Relaxed point defects in MgZr3N4 (I4/mmm)

Each is one defect in a periodic cell, named by the atoms that it adds and removes. Nearby atoms may have rearranged, and its site needn't be the most stable one. Unless it was free, the lattice is the bulk crystal's, which may come from another functional.

Sc in place of one N atom (Mg10N39ScZr30), relaxed in r2SCAN:
80
Lattice="-9.0592 4.5296 0 -4.5296 -9.0592 0 -9.0592 -4.5296 9.1025" pbc="T T T"
N -4.528 -6.948 0.039
N -9.056 -6.8 0.02
Zr -6.748 -6.83 0.047
N -11.473 -4.53 0.027
Mg -9.028 -4.536 0.014
N -6.755 -4.533 0.015
Mg -4.514 -4.497 0.021
Zr -11.356 -2.303 0.048
N -9.061 -2.285 0.017
Zr -6.787 -2.259 0.025
N -4.52 -2.232 0.028
N -11.322 0.005 0.03
Mg -9.066 -0.018 0.024
N -6.822 0.006 0.028
Mg -4.553 0.006 0.021
N -2.107 -0.001 0.048
Zr -6.835 2.296 0.046
N -9.059 2.422 0.045
Zr -2.231 -2.219 0.052
Sc -13.625 -4.537 1.292
N -9.012 -4.521 2.2
Zr -9.059 -6.807 2.271
Zr -6.772 -4.548 2.279
N -4.531 -4.48 2.26
Zr -9.077 -2.256 2.28
N -6.791 -2.262 2.322
Zr -4.506 -2.255 2.307
Zr -11.326 0.004 2.301
N -9.05 -0.047 2.256
Zr -6.797 0.019 2.307
N -4.583 -0.01 2.259
Zr -6.92 -9.041 2.443
Zr -13.611 -6.918 2.438
N -11.289 -6.844 2.358
N -6.83 -6.747 2.36
Zr -11.22 -4.545 2.386
N -11.276 -2.221 2.36
Zr -13.566 -2.146 2.419
N -11.37 2.229 2.372
Zr -13.6 -4.525 4.542
Zr -9.033 -4.533 4.489
N -6.772 -4.522 4.542
N -9.046 -2.273 4.544
Mg -6.778 -2.253 4.544
Zr -13.59 -9.063 4.592
N -11.337 -9.064 4.587
Zr -9.083 -9.071 4.593
N -18.12 -6.787 4.587
Mg -15.861 -6.798 4.608
N -13.591 -6.803 4.616
Mg -11.329 -6.812 4.566
N -9.059 -6.799 4.55
N -15.876 -4.529 4.618
N -11.31 -4.529 4.568
Mg -15.842 -2.266 4.567
N -13.582 -2.241 4.608
Mg -11.323 -2.246 4.565
Zr -13.56 0.023 4.591
N -11.312 0.005 4.59
N -9.049 -4.529 6.553
Zr -9.068 -6.851 6.745
Zr -11.377 -4.519 6.74
Zr -9.041 -2.2 6.74
Zr -15.783 -0.007 6.739
N -11.323 -11.329 6.81
N -15.851 -6.792 6.839
N -11.317 -6.785 6.817
N -15.858 -2.259 6.809
N -11.308 -2.268 6.811
Zr -15.857 -9.073 6.859
N -13.588 -9.05 6.913
Zr -11.319 -9.06 6.862
N -18.102 -9.048 6.911
Zr -18.131 -6.784 6.862
Zr -13.572 -6.797 6.851
N -18.115 -4.536 6.914
Zr -15.845 -4.511 6.851
N -13.593 -4.533 6.903
Zr -13.582 -2.266 6.854
Mg -9.019 -4.52 8.352

Co in place of one Mg atom (CoMg9N40Zr30, net moment 2.4 μB), relaxed in r2SCAN:
80
Lattice="-9.0592 4.5296 0 -4.5296 -9.0592 0 -9.0592 -4.5296 9.1025" pbc="T T T"
Zr -6.773 -6.814 0
N -4.53 -6.736 0
N -6.799 -4.527 -0.001
Mg -4.524 -4.515 0
N -2.265 -4.53 0
Zr -11.346 -2.284 0
Zr -6.794 -2.265 0
N -4.532 -2.268 0.001
Zr -2.243 -2.245 0
Mg -9.064 -0.015 0
N -6.79 -0.002 0.001
Mg -4.545 0.002 0.001
N -2.323 -0.001 0.002
Co 0 0 0
N -9.059 2.206 0
Zr -6.816 2.284 0
N -4.53 2.265 0
N -4.529 -4.533 2.25
N -9.06 0.002 2.25
Zr -6.786 -9.059 2.258
N -11.327 -6.79 2.303
Zr -9.059 -6.798 2.259
N -6.792 -6.798 2.304
N -13.588 -4.529 2.302
Zr -11.336 -4.529 2.25
N -9.063 -4.531 2.252
Zr -6.789 -4.531 2.271
Zr -13.589 -2.274 2.251
N -11.328 -2.267 2.302
Zr -9.061 -2.264 2.265
N -6.795 -2.265 2.306
Zr -4.528 -2.263 2.272
Zr -11.325 0 2.274
Zr -6.797 0.002 2.278
N -4.526 0.002 2.251
N -11.32 2.267 2.304
Zr -9.057 2.273 2.252
N -15.851 -4.529 4.55
Zr -9.059 -4.529 4.537
N -11.324 -9.059 4.552
Zr -9.06 -9.06 4.552
Mg -15.849 -6.791 4.55
N -13.588 -6.793 4.551
Mg -11.322 -6.787 4.551
N -9.059 -6.792 4.552
Mg -6.794 -6.794 4.551
Zr -13.589 -4.53 4.565
N -11.324 -4.53 4.551
N -6.797 -4.53 4.553
N -13.589 -2.267 4.551
Mg -11.326 -2.272 4.551
N -9.06 -2.266 4.552
Mg -6.799 -2.268 4.552
N -4.53 -2.265 4.551
Zr -13.588 0.001 4.551
N -11.324 0 4.551
Zr -9.059 0 4.551
N -11.328 -11.326 6.799
Zr -15.851 -9.061 6.825
Zr -11.323 -9.059 6.828
Zr -18.12 -6.796 6.83
N -15.854 -6.794 6.796
Zr -13.587 -6.796 6.837
N -11.32 -6.792 6.801
Zr -15.859 -4.529 6.832
N -9.06 -4.53 6.801
N -15.856 -2.261 6.799
Zr -13.589 -2.261 6.844
N -11.321 -2.269 6.799
Zr -15.862 0 6.844
Zr -13.591 -11.332 6.851
N -18.122 -9.061 6.852
N -13.588 -9.061 6.853
Zr -9.059 -6.785 6.852
N -18.119 -4.526 6.853
N -13.585 -4.529 6.85
Zr -11.312 -4.53 6.852
N -20.325 -9.058 9.101
Mg -18.103 -9.062 9.102
N -18.116 -6.791 9.101

Co in place of one Zr atom (CoMg10N40Zr29, net moment 2.2 μB), relaxed in r2SCAN:
80
Lattice="-9.0592 4.5296 0 -4.5296 -9.0592 0 -9.0592 -4.5296 9.1025" pbc="T T T"
Zr -6.792 -6.801 0.001
N -4.53 -6.793 0.013
N -11.321 -4.534 0.012
Mg -9.059 -4.541 0
N -6.791 -4.533 -0.001
Mg -4.526 -4.528 0.001
Zr -11.327 -2.267 0.004
N -9.056 -2.263 0.001
Zr -2.261 -2.255 0.001
N -11.321 0.007 0.003
Mg -9.053 0.015 0.002
Mg -4.517 0.007 0.009
N -2.262 0.002 0.001
N -9.057 2.266 0.011
Zr -6.791 2.267 0.001
N -13.587 -4.528 2.227
Zr -6.755 -9.058 2.331
Zr -13.583 -6.754 2.32
N -11.327 -6.787 2.314
Zr -9.057 -6.792 2.279
N -6.786 -6.8 2.313
Zr -11.358 -4.524 2.323
N -9.063 -4.531 2.262
Zr -6.777 -4.523 2.267
N -4.523 -4.534 2.262
Zr -13.586 -2.299 2.318
N -11.327 -2.269 2.322
Zr -9.053 -2.28 2.26
N -6.79 -2.263 2.304
Zr -4.528 -2.248 2.263
Zr -11.32 -0.001 2.282
N -9.06 0.009 2.262
Zr -6.806 -0.005 2.27
N -4.518 0.005 2.261
N -11.314 2.274 2.313
N -11.318 -9.065 4.553
Zr -9.077 -9.049 4.55
N -13.584 -6.873 4.551
Mg -15.818 -6.758 4.553
Mg -11.358 -6.761 4.552
N -9.056 -6.793 4.552
N -15.926 -4.528 4.552
Co -13.588 -4.528 4.552
N -11.245 -4.528 4.553
Zr -9.036 -4.537 4.554
N -6.794 -4.521 4.552
Mg -15.814 -2.294 4.553
Mg -11.353 -2.298 4.552
N -9.049 -2.261 4.552
Mg -6.791 -2.263 4.552
N -4.534 -2.265 4.553
N -13.587 -2.183 4.554
Zr -13.577 0.02 4.551
N -11.321 0.002 4.552
Zr -9.064 -0.017 4.554
Zr -13.584 -11.337 6.842
N -11.322 -11.323 6.8
N -18.112 -9.064 6.842
Zr -15.851 -9.055 6.823
N -13.589 -9.052 6.844
Zr -11.335 -9.063 6.837
Zr -18.119 -6.775 6.845
N -15.844 -6.786 6.783
Zr -13.585 -6.757 6.786
N -11.327 -6.785 6.792
Zr -9.055 -6.794 6.826
N -18.108 -4.525 6.843
Zr -15.814 -4.532 6.782
Zr -11.357 -4.527 6.774
N -9.064 -4.531 6.843
N -15.845 -2.269 6.791
Zr -13.588 -2.301 6.784
N -11.328 -2.271 6.791
Zr -15.835 0.008 6.835
N -13.585 -4.527 6.877
Zr -15.844 -6.789 9.101
N -13.582 -6.792 9.091
N -15.851 -4.522 9.092
Mg -9.065 -4.533 9.096
N -13.584 -2.262 9.094

Co in place of one N atom (CoMg10N39Zr30), relaxed in r2SCAN:
80
Lattice="-9.0592 4.5296 0 -4.5296 -9.0592 0 -9.0592 -4.5296 9.1025" pbc="T T T"
N -9.059 -6.792 0.007
N -6.802 -4.524 0
N -9.054 -2.26 0
Zr -6.798 -2.269 0.003
N -4.534 -2.273 0.007
N -11.323 -0.001 -0.001
N -6.791 -0.006 0.007
Zr -13.581 -2.187 2.249
Zr -9.065 2.187 2.249
Zr -6.866 -9.053 2.252
N -11.307 -6.822 2.298
Zr -9.06 -6.793 2.275
N -6.811 -6.766 2.3
Co -13.591 -4.53 2.297
Zr -11.253 -4.534 2.253
N -9.036 -4.526 2.259
Zr -6.797 -4.527 2.276
N -4.534 -4.504 2.258
Zr -9.061 -2.264 2.274
N -6.794 -2.264 2.308
Zr -4.528 -2.267 2.273
N -11.298 -2.247 2.297
Zr -11.323 0 2.279
N -9.055 -0.026 2.258
Zr -6.795 -0.003 2.278
N -4.554 -0.004 2.261
N -11.35 2.246 2.3
Mg -15.843 -6.779 4.544
Mg -11.34 -6.783 4.543
Mg -15.839 -2.275 4.543
Mg -11.334 -2.28 4.544
N -9.061 -11.32 4.556
Zr -13.594 -9.059 4.56
N -11.326 -9.063 4.557
Zr -9.061 -9.057 4.559
N -13.589 -6.831 4.599
N -9.059 -6.796 4.551
N -15.889 -4.53 4.6
Zr -13.589 -4.528 4.618
N -11.29 -4.53 4.593
Zr -9.06 -4.535 4.566
N -6.791 -4.525 4.55
N -9.057 -2.268 4.55
Mg -6.795 -2.267 4.553
N -13.588 -2.229 4.599
Zr -13.58 0 4.56
N -11.325 0.001 4.556
Zr -13.588 -11.309 6.83
N -11.322 -11.323 6.794
N -18.109 -9.054 6.848
Zr -15.854 -9.059 6.825
N -13.588 -9.054 6.849
Zr -11.324 -9.059 6.825
Zr -18.118 -6.795 6.831
N -15.855 -6.796 6.803
Zr -13.591 -6.81 6.844
N -11.326 -6.798 6.801
Zr -9.061 -6.808 6.828
N -18.123 -4.541 6.846
Zr -15.868 -4.529 6.843
Zr -11.323 -4.529 6.843
N -9.054 -4.528 6.847
N -15.853 -2.265 6.8
N -11.323 -2.262 6.801
Zr -13.588 -2.249 6.843
Zr -15.839 -0.002 6.827
N -13.601 -4.531 6.86
Mg -9.054 -4.528 8.994
Zr -15.847 -11.325 9.099
N -13.59 -11.256 9.061
N -20.32 -9.056 9.061
Mg -18.107 -9.058 9.091
Mg -13.586 -9.049 9.09
Zr -20.385 -6.797 9.093
Zr -11.317 -6.792 9.099
Mg -18.123 -4.543 9.09
Mg -13.602 -4.528 9.095
N -11.388 -4.532 9.069
N -18.116 -2.333 9.062
Zr -15.861 -2.259 9.099

Li in place of one Mg atom (LiMg9N40Zr30), relaxed in r2SCAN:
80
Lattice="-9.0592 4.5296 0 -4.5296 -9.0592 0 -9.0592 -4.5296 9.1025" pbc="T T T"
N -9.056 -6.793 0.001
Zr -6.767 -6.814 0.001
N -4.527 -6.745 0
Li -13.587 -4.528 0.001
N -11.274 -4.526 0
N -6.795 -4.523 0.001
Mg -4.521 -4.52 0.001
Zr -11.345 -2.283 0
N -9.052 -2.26 0
Zr -6.792 -2.263 0.001
N -4.531 -2.266 0.003
Zr -2.238 -2.243 0.002
N -11.32 0.001 0.001
Mg -9.064 -0.007 0.001
N -6.788 -0.003 0.001
Mg -4.536 0.005 0.003
N -2.307 0 0.003
N -9.056 2.22 0.002
Zr -6.816 2.287 0.001
Zr -11.337 -4.529 2.245
Zr -13.585 -2.276 2.246
Zr -9.055 2.279 2.247
Zr -6.779 -9.057 2.252
N -11.321 -6.791 2.306
Zr -9.055 -6.795 2.257
N -6.791 -6.793 2.305
N -13.584 -4.527 2.299
N -9.056 -4.529 2.254
Zr -6.785 -4.53 2.27
N -4.526 -4.527 2.254
N -11.321 -2.263 2.303
Zr -9.06 -2.265 2.265
N -6.791 -2.264 2.303
Zr -4.523 -2.26 2.271
Zr -11.32 0.002 2.275
N -9.058 0 2.252
Zr -6.797 0.005 2.278
N -4.526 0.004 2.255
N -11.32 2.267 2.308
N -9.057 -6.791 4.549
Zr -9.057 -4.529 4.542
N -9.057 -2.265 4.549
Zr -13.586 -9.058 4.552
N -11.319 -9.057 4.553
Zr -9.058 -9.054 4.553
N -18.115 -6.792 4.552
Mg -15.846 -6.787 4.55
N -13.585 -6.791 4.556
Mg -11.32 -6.783 4.553
N -15.847 -4.527 4.555
Zr -13.584 -4.526 4.563
N -11.321 -4.527 4.552
N -6.794 -4.529 4.55
Mg -15.851 -2.264 4.552
N -13.585 -2.265 4.555
Mg -11.322 -2.273 4.553
Mg -6.796 -2.268 4.554
Zr -13.585 -0.002 4.552
N -11.322 0.001 4.552
N -11.321 -11.322 6.799
N -18.115 -9.06 6.85
Zr -15.845 -9.061 6.826
Zr -11.321 -9.057 6.83
Zr -18.119 -6.796 6.833
N -15.851 -6.792 6.801
Zr -13.582 -6.791 6.84
N -11.321 -6.793 6.801
N -18.115 -4.529 6.85
Zr -15.857 -4.525 6.836
N -9.057 -4.528 6.807
N -15.85 -2.262 6.799
Zr -13.587 -2.261 6.848
N -11.321 -2.264 6.8
Zr -13.587 -11.335 6.857
N -13.584 -9.055 6.852
Zr -9.057 -6.779 6.859
N -13.586 -4.526 6.851
Zr -11.304 -4.528 6.861
Zr -15.862 0 6.852
Mg -18.107 -9.061 9.101

Li in place of one Zr atom (LiMg10N40Zr29), relaxed in r2SCAN:
80
Lattice="-9.0592 4.5296 0 -4.5296 -9.0592 0 -9.0592 -4.5296 9.1025" pbc="T T T"
N -9.046 -6.789 0.017
Zr -6.725 -6.791 0.035
Mg -4.523 -4.571 0.044
Mg -13.588 -4.485 0.043
N -11.337 -4.521 0.008
Mg -9.056 -4.525 0.015
N -6.774 -4.534 0.008
N -2.275 -4.535 0.008
Zr -11.38 -2.266 0.026
N -4.521 -2.252 0.003
Zr -2.26 -2.263 0.004
Mg -9.068 -0.018 0
N -6.791 0 0.001
Mg -4.516 0.018 0.007
N -2.249 0.009 0.01
N -9.064 2.26 0.005
Zr -6.816 2.264 0.006
N -9.055 -4.529 2.24
N -9.077 -0.014 2.24
N -9.035 -9.043 2.252
Zr -6.758 -9.022 2.283
N -11.337 -6.773 2.313
Zr -9.092 -6.795 2.281
N -6.838 -6.787 2.267
N -13.594 -4.577 2.291
Zr -6.757 -4.558 2.282
Zr -11.357 -4.497 2.28
N -4.52 -4.477 2.291
Li -13.583 -2.264 2.279
N -11.275 -2.27 2.26
Zr -9.021 -2.261 2.276
N -6.775 -2.284 2.305
Zr -4.528 -2.23 2.261
Zr -11.352 -0.034 2.28
Zr -6.795 0.002 2.28
Zr -9.054 2.234 2.263
N -11.322 2.267 2.309
Mg -15.85 -6.79 4.542
N -15.846 -4.512 4.546
Zr -13.584 -4.474 4.528
N -11.329 -4.513 4.546
Zr -9.057 -4.534 4.541
N -6.783 -4.541 4.545
Mg -15.809 -2.263 4.512
Mg -11.367 -2.266 4.501
N -9.05 -2.268 4.533
Mg -6.768 -2.271 4.546
Zr -13.584 -0.057 4.527
N -11.329 -0.015 4.544
Zr -9.055 -0.006 4.547
N -11.319 -9.059 4.553
Zr -9.06 -9.04 4.556
N -18.115 -6.799 4.555
N -13.59 -6.784 4.551
Mg -11.34 -6.785 4.554
N -9.063 -6.789 4.552
N -13.581 -2.262 4.648
N -11.322 -11.326 6.813
N -18.115 -9.061 6.844
Zr -15.841 -9.063 6.822
Zr -11.328 -9.057 6.82
N -13.585 -9.049 6.847
Zr -18.109 -6.791 6.832
N -15.856 -6.795 6.793
Zr -13.588 -6.798 6.84
N -11.324 -6.789 6.793
Zr -9.055 -6.79 6.837
Zr -15.85 -4.521 6.83
N -13.583 -4.521 6.845
Zr -11.313 -4.523 6.822
N -9.057 -4.532 6.849
N -15.85 -2.26 6.808
N -11.313 -2.263 6.83
Zr -9.06 -2.264 6.783
Zr -15.859 -0.005 6.823
N -18.118 -4.536 6.857
Zr -13.592 -2.263 6.871
N -13.584 -11.322 9.014
N -18.125 -6.8 9.096
Zr -15.833 -6.789 9.1

Li in place of one N atom (LiMg10N39Zr30), relaxed in r2SCAN:
80
Lattice="-9.0592 4.5296 0 -4.5296 -9.0592 0 -9.0592 -4.5296 9.1025" pbc="T T T"
N -9.051 -6.806 0.015
N -4.539 -6.838 0.038
Mg -9.062 -4.515 0.006
N -6.789 -4.524 0.016
Mg -4.517 -4.532 0.012
Zr -11.324 -2.273 0.032
N -9.051 -2.268 0.025
Zr -6.784 -2.268 0.025
N -4.517 -2.267 0.021
Zr -2.247 -2.262 0.026
N -11.316 -0.004 0.023
Mg -9.046 -0.015 0.009
N -6.777 -0.016 0.019
Mg -4.514 -0.021 0.006
N -2.211 0.012 0.044
Zr -6.751 2.222 0.011
Li -5.38 -8.189 1.071
N -6.717 -6.862 2.282
N -11.328 -6.797 2.318
Zr -9.064 -6.797 2.3
Zr -11.252 -4.554 2.278
N -9.047 -4.519 2.255
Zr -6.8 -4.549 2.306
N -4.535 -4.492 2.259
N -11.3 -2.269 2.335
Zr -9.067 -2.26 2.296
N -6.796 -2.274 2.33
Zr -4.525 -2.303 2.306
Zr -11.3 0.02 2.304
N -9.029 -0.005 2.267
Zr -6.771 0.011 2.303
N -4.567 -0.028 2.27
Zr -9.057 2.202 2.274
N -11.313 2.275 2.333
Zr -6.969 -9.12 2.422
Zr -13.481 -2.084 2.424
N -11.336 -9.063 4.579
Zr -9.08 -9.077 4.591
Zr -13.577 -9.046 4.576
N -18.12 -6.788 4.586
Mg -15.831 -6.801 4.585
N -13.576 -6.801 4.573
Mg -11.33 -6.796 4.556
N -9.051 -6.809 4.558
N -15.854 -4.545 4.596
Zr -13.562 -4.549 4.589
N -11.307 -4.537 4.571
Zr -9.061 -4.55 4.564
N -6.78 -4.543 4.559
Mg -15.833 -2.283 4.556
N -13.566 -2.262 4.59
Mg -11.29 -2.275 4.581
N -9.048 -2.276 4.579
Mg -6.797 -2.271 4.563
Zr -13.556 0.019 4.587
N -11.297 0.012 4.58
Zr -13.572 -11.323 6.84
N -11.319 -11.337 6.82
Zr -15.849 -9.051 6.832
Zr -18.114 -6.804 6.849
N -15.838 -6.799 6.816
Zr -13.568 -6.805 6.842
N -11.308 -6.8 6.817
Zr -9.046 -6.841 6.803
Zr -15.841 -4.542 6.832
Zr -11.312 -4.543 6.823
N -9.028 -4.546 6.821
N -15.84 -2.284 6.787
Zr -13.582 -2.264 6.813
N -11.299 -2.273 6.808
Zr -15.803 -0.018 6.795
N -18.101 -9.055 6.891
N -13.579 -9.075 6.89
Zr -11.311 -9.067 6.851
N -18.111 -4.552 6.893
N -13.571 -4.541 6.872
Mg -17.896 -0.22 8.835
Zr -15.939 -11.246 9.069
N -20.339 -9.079 9.098
N -18.095 -2.31 9.098

Ca in place of one Mg atom (CaMg9N40Zr30), relaxed in r2SCAN:
80
Lattice="-9.0592 4.5296 0 -4.5296 -9.0592 0 -9.0592 -4.5296 9.1025" pbc="T T T"
Zr -6.81 -6.781 0
N -4.53 -6.704 0
N -11.234 -4.528 -0.001
Mg -9.054 -4.525 -0.001
Mg -4.533 -4.525 0
N -2.265 -4.53 0
Zr -6.794 -2.265 0
N -4.534 -2.278 0.001
Zr -2.278 -2.282 0.001
Zr -11.311 -2.247 -0.001
Mg -9.056 -0.005 0
N -6.783 -0.005 0.001
Mg -4.535 -0.004 0.001
N -2.355 -0.002 0.001
Ca 0 0 0
N -9.059 2.174 0
Zr -6.779 2.251 0
N -4.53 2.265 0
N -9.053 -4.529 2.246
Zr -6.808 -9.06 2.284
N -11.323 -6.796 2.31
Zr -9.059 -6.797 2.269
N -6.796 -6.793 2.31
N -13.588 -4.529 2.333
Zr -11.313 -4.528 2.28
Zr -6.795 -4.526 2.275
N -4.531 -4.524 2.253
Zr -13.59 -2.251 2.278
N -11.322 -2.263 2.31
Zr -9.056 -2.261 2.268
N -6.794 -2.265 2.313
Zr -4.533 -2.268 2.272
Zr -11.324 0.001 2.282
N -9.058 -0.006 2.252
Zr -6.792 -0.003 2.28
N -4.536 -0.001 2.253
N -11.326 2.263 2.311
Zr -9.058 2.25 2.279
N -9.059 -6.797 4.547
Zr -9.056 -4.529 4.545
N -6.793 -4.528 4.547
N -9.059 -2.263 4.547
N -11.324 -9.06 4.551
Zr -9.062 -9.063 4.551
Mg -15.855 -6.795 4.552
N -13.589 -6.796 4.555
Mg -11.324 -6.796 4.551
Mg -6.794 -6.794 4.551
N -15.855 -4.531 4.555
Zr -13.592 -4.531 4.557
N -11.324 -4.53 4.551
N -13.589 -2.263 4.555
Mg -11.324 -2.263 4.551
Mg -6.794 -2.264 4.551
N -4.53 -2.265 4.551
Zr -13.587 0.004 4.551
N -11.324 0 4.552
Zr -9.059 0 4.551
Zr -13.59 -11.31 6.824
N -11.322 -11.322 6.792
N -18.113 -9.058 6.85
Zr -15.856 -9.056 6.823
Zr -11.324 -9.06 6.821
Zr -18.115 -6.791 6.831
N -15.854 -6.794 6.79
Zr -13.592 -6.799 6.834
N -11.326 -6.796 6.793
Zr -9.058 -6.808 6.824
N -18.117 -4.535 6.85
Zr -15.853 -4.534 6.827
Zr -11.335 -4.531 6.822
N -9.06 -4.53 6.77
N -15.852 -2.267 6.792
Zr -13.589 -2.262 6.833
N -11.325 -2.263 6.792
Zr -15.84 0.001 6.818
N -13.59 -9.053 6.851
N -13.595 -4.531 6.857
N -15.866 -9.054 9.102
N -18.114 -6.781 9.101

Ca in place of one Zr atom (CaMg10N40Zr29), relaxed in r2SCAN:
80
Lattice="-9.0592 4.5296 0 -4.5296 -9.0592 0 -9.0592 -4.5296 9.1025" pbc="T T T"
N -9.056 -6.787 0.001
Zr -6.792 -6.792 0.001
N -4.524 -6.787 0.001
Mg -13.584 -4.529 0
N -11.315 -4.526 0.002
Mg -9.052 -4.528 0
N -6.792 -4.526 0.002
Mg -4.526 -4.528 0.001
Zr -11.322 -2.262 -0.001
N -9.056 -2.263 0.001
Zr -6.79 -2.264 0.003
N -4.528 -2.269 0.002
Zr -2.262 -2.264 0.001
N -11.32 0 0.001
Mg -9.06 0.002 0.002
N -6.797 0 0.001
Mg -4.528 0.003 0.003
N -2.262 0.002 0.001
N -9.056 2.261 0.001
Zr -6.791 2.267 0.001
N -13.584 -4.528 2.193
Zr -6.791 -9.058 2.269
N -11.324 -6.791 2.308
Zr -9.055 -6.792 2.272
N -6.788 -6.792 2.308
Zr -11.322 -4.529 2.274
N -9.058 -4.529 2.256
Zr -6.782 -4.527 2.28
N -4.525 -4.529 2.251
Zr -13.587 -2.263 2.269
N -11.321 -2.265 2.305
Zr -9.054 -2.271 2.272
N -6.793 -2.264 2.303
Zr -4.526 -2.256 2.268
Zr -11.321 0.003 2.289
N -9.059 0.003 2.252
Zr -6.802 0.002 2.277
N -4.525 0.004 2.254
N -11.319 2.267 2.309
Zr -9.056 2.267 2.268
N -9.066 -11.315 4.553
N -11.325 -9.068 4.553
Zr -9.072 -9.052 4.55
N -13.585 -6.897 4.553
Mg -15.832 -6.769 4.552
Mg -11.342 -6.773 4.552
N -9.056 -6.793 4.552
N -15.955 -4.529 4.554
Ca -13.586 -4.528 4.552
N -11.218 -4.527 4.55
Zr -9.041 -4.534 4.555
N -6.787 -4.517 4.552
Mg -15.83 -2.283 4.553
Mg -11.34 -2.287 4.553
N -9.047 -2.27 4.552
Mg -6.791 -2.263 4.552
N -13.586 -2.159 4.552
Zr -13.579 0.016 4.552
N -11.321 0.002 4.552
Zr -9.063 -0.012 4.553
Zr -13.587 -11.329 6.837
N -11.319 -11.321 6.802
Zr -15.85 -9.058 6.815
Zr -11.33 -9.059 6.824
Zr -18.117 -6.785 6.833
N -15.851 -6.791 6.8
Zr -13.585 -6.792 6.836
N -11.324 -6.793 6.796
Zr -9.057 -6.793 6.832
N -18.114 -4.526 6.848
Zr -15.85 -4.526 6.831
Zr -11.322 -4.528 6.836
N -15.847 -2.265 6.796
Zr -13.586 -2.264 6.837
N -11.323 -2.264 6.796
Zr -15.84 0.002 6.827
N -18.113 -9.058 6.853
N -13.587 -9.056 6.854
N -13.587 -4.528 6.911
N -9.057 -4.53 6.851

Ca in place of one N atom (CaMg10N39Zr30), relaxed in r2SCAN:
80
Lattice="-9.0592 4.5296 0 -4.5296 -9.0592 0 -9.0592 -4.5296 9.1025" pbc="T T T"
N -4.532 -6.901 0.033
N -9.058 -6.8 0.018
Zr -6.769 -6.816 0.032
N -11.433 -4.531 0.021
Mg -9.037 -4.534 0.006
N -6.771 -4.532 0.017
Mg -4.523 -4.508 0.011
Zr -11.348 -2.287 0.032
N -9.059 -2.276 0.019
Zr -6.789 -2.261 0.027
N -4.528 -2.246 0.025
Zr -2.248 -2.24 0.037
N -11.325 0.006 0.028
Mg -9.063 -0.014 0.012
N -6.813 0.002 0.025
Mg -4.547 0.001 0.011
N -2.155 -0.003 0.036
Zr -6.822 2.282 0.032
N -9.061 2.369 0.033
Ca -13.605 -4.529 1.386
N -9.029 -4.521 2.221
N -11.3 -6.836 2.345
Zr -9.062 -6.807 2.28
N -6.819 -6.764 2.342
Zr -6.782 -4.545 2.287
N -4.535 -4.493 2.274
Zr -9.076 -2.254 2.286
N -6.796 -2.263 2.326
Zr -4.513 -2.263 2.307
N -11.288 -2.232 2.347
Zr -11.327 0.003 2.306
N -9.052 -0.033 2.273
Zr -6.791 0.013 2.311
N -4.571 -0.013 2.27
Zr -6.953 -9.046 2.407
Zr -11.185 -4.543 2.35
Zr -13.57 -2.111 2.385
Zr -9.076 2.111 2.39
N -11.357 2.243 2.354
Zr -9.036 -4.534 4.511
N -6.781 -4.524 4.548
N -9.051 -2.27 4.55
Mg -6.785 -2.257 4.55
Zr -13.591 -9.064 4.596
N -11.336 -9.065 4.584
Zr -9.085 -9.073 4.595
N -18.122 -6.791 4.586
Mg -15.856 -6.795 4.595
N -13.593 -6.818 4.607
Mg -11.336 -6.805 4.559
N -9.06 -6.8 4.554
N -15.887 -4.533 4.61
Zr -13.601 -4.529 4.554
N -11.302 -4.531 4.566
Mg -15.84 -2.272 4.562
Mg -11.33 -2.255 4.56
N -13.586 -2.232 4.603
Zr -13.569 0.022 4.596
N -11.316 0.005 4.588
N -9.051 -4.531 6.594
Zr -11.382 -4.521 6.74
N -11.326 -11.329 6.803
Zr -9.069 -6.852 6.756
N -15.855 -6.794 6.834
Zr -13.577 -6.799 6.845
N -11.32 -6.788 6.808
Zr -15.845 -4.519 6.843
N -15.861 -2.263 6.804
Zr -13.587 -2.267 6.844
N -11.314 -2.269 6.806
Zr -9.045 -2.21 6.762
Zr -15.794 -0.005 6.763
Zr -15.861 -9.071 6.854
N -13.594 -9.054 6.905
Zr -11.325 -9.064 6.856
N -18.106 -9.05 6.906
Zr -18.133 -6.782 6.861
N -18.117 -4.536 6.907
N -13.597 -4.535 6.898
Mg -9.061 -4.539 8.414
